Relaxed surfaces of NiCo2CaO6 (Cmcm)

Miller indices refer to the conventional cell with roughly a = 8.4 Å, b = 4.8 Å, c = 10.8 Å. A slab's termination, or an adsorbate's site, needn't be the most stable one. Unless it was free, the lattice is the bulk crystal's, which may come from another functional.

A (310) slab (10 Ca, 20 Co, 10 Ni and 60 O atoms), relaxed in r2SCAN+rVV10:
100
Lattice="8.3624 0 0 0 10.8193 0 0 0 27.8659" pbc="T T F"
Ca 1.39 8.114 8.083
O 0.028 6.329 8.313
O 2.784 6.306 8.342
O 5.563 6.336 8.343
O 0.028 9.899 8.313
O 2.784 9.922 8.342
O 5.563 9.893 8.343
Ni 4.174 5.437 9.125
Co 6.976 5.504 9.116
Co 6.976 10.725 9.116
Ni 4.174 10.792 9.125
Co 1.409 5.445 9.155
Co 1.409 10.784 9.155
Ca 5.571 8.114 9.749
O 2.807 0.959 9.91
O 5.592 0.972 9.888
O 8.344 0.971 9.922
O 5.592 4.438 9.888
O 8.344 4.439 9.922
O 2.807 4.45 9.91
Ca 6.936 2.705 10.704
O 1.39 6.413 10.709
O 4.199 6.403 10.716
O 6.97 6.392 10.708
O 1.39 9.816 10.709
O 4.199 9.826 10.716
O 6.97 9.837 10.708
Ni 0.002 5.42 11.518
Co 2.805 5.438 11.507
Co 5.575 5.429 11.522
Ni 0.002 10.809 11.518
Co 2.805 10.791 11.507
Co 5.575 10.8 11.522
O 1.403 0.952 12.314
O 4.18 0.964 12.332
O 6.984 0.97 12.303
O 4.18 4.445 12.332
O 6.984 4.44 12.303
O 1.403 4.458 12.314
Ca 1.422 8.114 12.409
Ca 2.78 2.705 13.04
O 0.016 6.408 13.12
O 0.016 9.821 13.12
O 2.798 6.4 13.157
O 5.573 6.407 13.157
O 2.798 9.829 13.157
O 5.573 9.822 13.157
Co 1.401 0.002 13.94
Ni 4.19 0 13.933
Co 1.401 5.407 13.94
Ni 4.19 5.41 13.933
Co 6.979 5.412 13.926
Co 6.979 10.817 13.926
O 0.001 0.998 14.746
O 2.806 0.997 14.709
O 5.581 0.991 14.709
O 0.001 4.411 14.746
O 2.806 4.413 14.709
O 5.581 4.419 14.709
Ca 5.6 8.114 14.826
Ca 6.957 2.705 15.457
O 4.199 6.374 15.534
O 4.199 9.855 15.534
O 1.395 6.379 15.563
O 6.976 6.362 15.552
O 1.395 9.85 15.563
O 6.976 9.867 15.552
Ni 0.015 0.01 16.348
Co 2.804 0.019 16.344
Ni 0.015 5.4 16.348
Co 2.804 5.39 16.344
Co 5.574 0.028 16.359
Co 5.574 5.381 16.359
O 4.18 0.994 17.15
O 4.18 4.416 17.15
O 1.409 0.982 17.158
O 6.989 1.003 17.157
O 1.409 4.427 17.158
O 6.989 4.406 17.157
Ca 1.444 8.114 17.162
O 0.036 6.381 17.944
O 0.036 9.848 17.944
O 2.788 6.382 17.978
O 5.573 6.369 17.956
O 2.788 9.847 17.978
O 5.573 9.86 17.956
Ca 2.808 2.705 18.117
Ni 4.206 0.027 18.741
Co 6.971 0.035 18.711
Co 1.404 0.095 18.75
Co 1.404 5.315 18.75
Ni 4.206 5.383 18.741
Co 6.971 5.375 18.711
O 2.816 0.926 19.523
O 5.595 0.897 19.524
O 2.816 4.483 19.523
O 5.595 4.513 19.524
O 8.352 0.92 19.553
O 8.352 4.49 19.553
Ca 6.989 2.705 19.783

A (100) slab (6 Ca, 12 Co, 6 Ni and 36 O atoms), relaxed in r2SCAN+rVV10:
60
Lattice="4.8296 0 0 0 10.8193 0 0 0 26.1741" pbc="T T F"
Co 2.415 0 7.621
O 3.932 0.98 7.559
O 3.932 4.43 7.559
Co 2.415 5.41 7.621
O 0.897 6.39 7.559
O 0.897 9.839 7.559
Ni 0 0 8.864
O 1.587 0.975 8.892
Ca 3.288 2.705 8.932
O 1.587 4.435 8.892
Ni 0 5.41 8.864
O 3.242 6.384 8.892
Ca 1.541 8.114 8.932
O 3.242 9.845 8.892
Co 2.415 0 10.321
O 4.027 0.985 10.294
O 4.027 4.425 10.294
Co 2.415 5.41 10.321
O 0.803 6.394 10.294
O 0.803 9.835 10.294
Co 0 0 11.681
O 1.613 0.985 11.71
O 1.613 4.424 11.71
Co 0 5.41 11.681
O 3.217 6.395 11.71
O 3.217 9.834 11.71
Ni 2.415 0 13.087
O 4.019 0.975 13.087
Ca 0.769 2.705 13.087
O 4.019 4.434 13.087
Ni 2.415 5.41 13.087
O 0.811 6.385 13.087
Ca 4.061 8.114 13.087
O 0.811 9.844 13.087
Co 0 0 14.493
O 1.613 0.985 14.464
O 1.613 4.424 14.464
Co 0 5.41 14.493
O 3.217 6.395 14.464
O 3.217 9.834 14.464
Co 2.415 0 15.853
O 4.027 0.985 15.88
O 4.027 4.425 15.88
Co 2.415 5.41 15.853
O 0.803 6.394 15.88
O 0.803 9.835 15.88
Ca 3.288 2.705 17.242
Ca 1.541 8.114 17.242
Ni 0 0 17.31
O 1.587 0.975 17.282
O 1.587 4.435 17.282
Ni 0 5.41 17.31
O 3.242 6.384 17.282
O 3.242 9.845 17.282
Co 2.415 0 18.553
O 3.932 0.98 18.615
O 3.932 4.43 18.615
Co 2.415 5.41 18.553
O 0.897 6.39 18.615
O 0.897 9.839 18.615

A (001) slab (4 Ca, 8 Co, 4 Ni and 24 O atoms), relaxed in r2SCAN+rVV10:
40
Lattice="4.8296 0 0 0 8.3539 0 0 0 25.8393" pbc="T T F"
Ca 3.165 0 7.835
O 1.57 0 9.225
O 4.026 1.377 9.215
O 1.63 2.777 9.233
O 4.031 4.177 9.234
O 1.63 5.577 9.233
O 4.026 6.977 9.215
Ni 4.821 0 10.249
Co 2.405 1.419 10.236
Co 0.013 2.799 10.183
Ni 2.426 4.177 10.172
Co 0.013 5.555 10.183
Co 2.405 6.935 10.236
O 3.228 0 11.211
O 0.801 1.378 11.209
O 3.223 2.808 11.187
O 0.805 4.177 11.165
O 3.223 5.546 11.187
O 0.801 6.976 11.209
Ca 4.049 4.177 12.889
Ca 1.634 0 12.95
O 3.216 2.799 14.63
O 0.813 4.177 14.628
O 3.216 5.555 14.63
O 3.22 0 14.674
O 0.808 1.369 14.652
O 0.808 6.985 14.652
Co 4.82 2.758 15.603
Ni 2.407 4.177 15.59
Co 4.82 5.596 15.603
Ni 0.011 0 15.667
Co 2.428 1.378 15.657
Co 2.428 6.976 15.657
O 1.616 0 16.605
O 4.045 1.4 16.606
O 1.612 2.8 16.625
O 3.984 4.177 16.614
O 1.612 5.554 16.625
O 4.045 6.954 16.606
Ca 0.75 4.177 18.004

A (312) slab (10 Ca, 20 Co, 10 Ni and 60 O atoms), relaxed in r2SCAN+rVV10:
100
Lattice="8.3624 0 0 -0.0056 11.8463 0 0 0 26.1375" pbc="T T F"
O 0.005 8.374 7.543
O 2.788 8.393 7.526
O 5.567 8.141 7.584
O 4.198 4.1 8.286
O 6.946 4.085 8.293
Ca 5.541 5.922 8.314
O 1.384 4.121 8.381
Co 1.393 8.724 8.567
Co 6.977 8.709 8.577
Ni 4.176 8.78 8.586
Co 2.786 3.024 8.702
Co 5.585 2.969 8.711
Ni 8.348 2.975 8.675
O 1.401 1.717 8.977
O 4.157 1.694 8.998
O 6.986 1.744 8.984
Ca 2.735 11.688 9.207
O 1.399 7.337 9.748
O 6.975 7.305 9.74
O 5.593 9.434 9.713
O 8.349 9.425 9.736
O 2.803 9.477 9.692
O 4.194 7.284 9.762
Ca 1.402 5.115 10.445
O 0.013 3.2 10.549
O 2.792 3.185 10.516
O 5.568 3.185 10.519
Co 6.985 1.987 10.849
Co 2.804 7.919 10.841
Co 1.388 1.987 10.877
Ni 4.189 1.97 10.86
Ni 0.006 7.911 10.858
Co 5.575 7.892 10.851
O 0.003 0.749 11.217
O 2.799 0.762 11.215
O 5.582 0.756 11.192
Ca 6.95 10.685 11.157
O 0.02 6.36 11.92
O 2.792 6.378 11.936
O 5.572 6.344 11.953
O 1.399 8.492 11.983
O 4.185 8.483 12.003
O 6.983 8.486 11.971
O 4.21 2.25 12.716
O 6.974 2.217 12.739
Ca 5.611 4.13 12.728
O 1.391 2.242 12.761
Ni 0.011 1.011 13.069
Co 2.8 1.027 13.08
Co 5.585 0.994 13.057
Co 1.398 6.936 13.073
Ni 4.19 6.934 13.069
Co 6.981 6.932 13.065
Ca 2.768 9.737 13.41
O 4.17 11.618 13.422
O 6.989 11.625 13.376
O 1.405 11.651 13.399
O 4.195 5.385 14.134
O 1.397 5.382 14.167
O 6.98 5.376 14.155
O -0.003 7.507 14.218
O 2.807 7.523 14.184
O 5.588 7.49 14.202
O 0.019 1.272 14.921
O 2.803 1.265 14.945
O 5.586 1.26 14.922
Ca 1.43 3.182 14.981
Co 1.4 0.034 15.289
Co 6.997 0.034 15.26
Ni 4.196 0.051 15.277
Co 5.576 5.949 15.296
Ni 0.01 5.956 15.28
Co 2.804 5.976 15.286
O 0.004 10.668 15.589
O 2.811 10.682 15.618
O 5.587 10.683 15.622
Ca 6.978 8.753 15.692
O 0.03 4.442 16.402
O 2.786 4.434 16.424
O 5.576 4.391 16.445
O 6.98 6.53 16.389
O 1.405 6.563 16.398
O 4.185 6.583 16.375
Ca 5.644 2.18 16.931
O 4.228 0.327 17.14
O 1.399 0.277 17.154
O 6.984 0.304 17.161
Co 5.593 10.844 17.436
Co 2.795 10.898 17.427
Ni 0.031 10.892 17.463
Ni 4.204 5.087 17.551
Co 6.986 5.144 17.57
Co 1.403 5.158 17.56
Ca 2.838 7.946 17.823
O 6.995 9.747 17.757
O 1.433 9.782 17.845
O 4.181 9.768 17.851
O 0.012 5.494 18.594
O 5.591 5.474 18.612
O 2.812 5.726 18.553
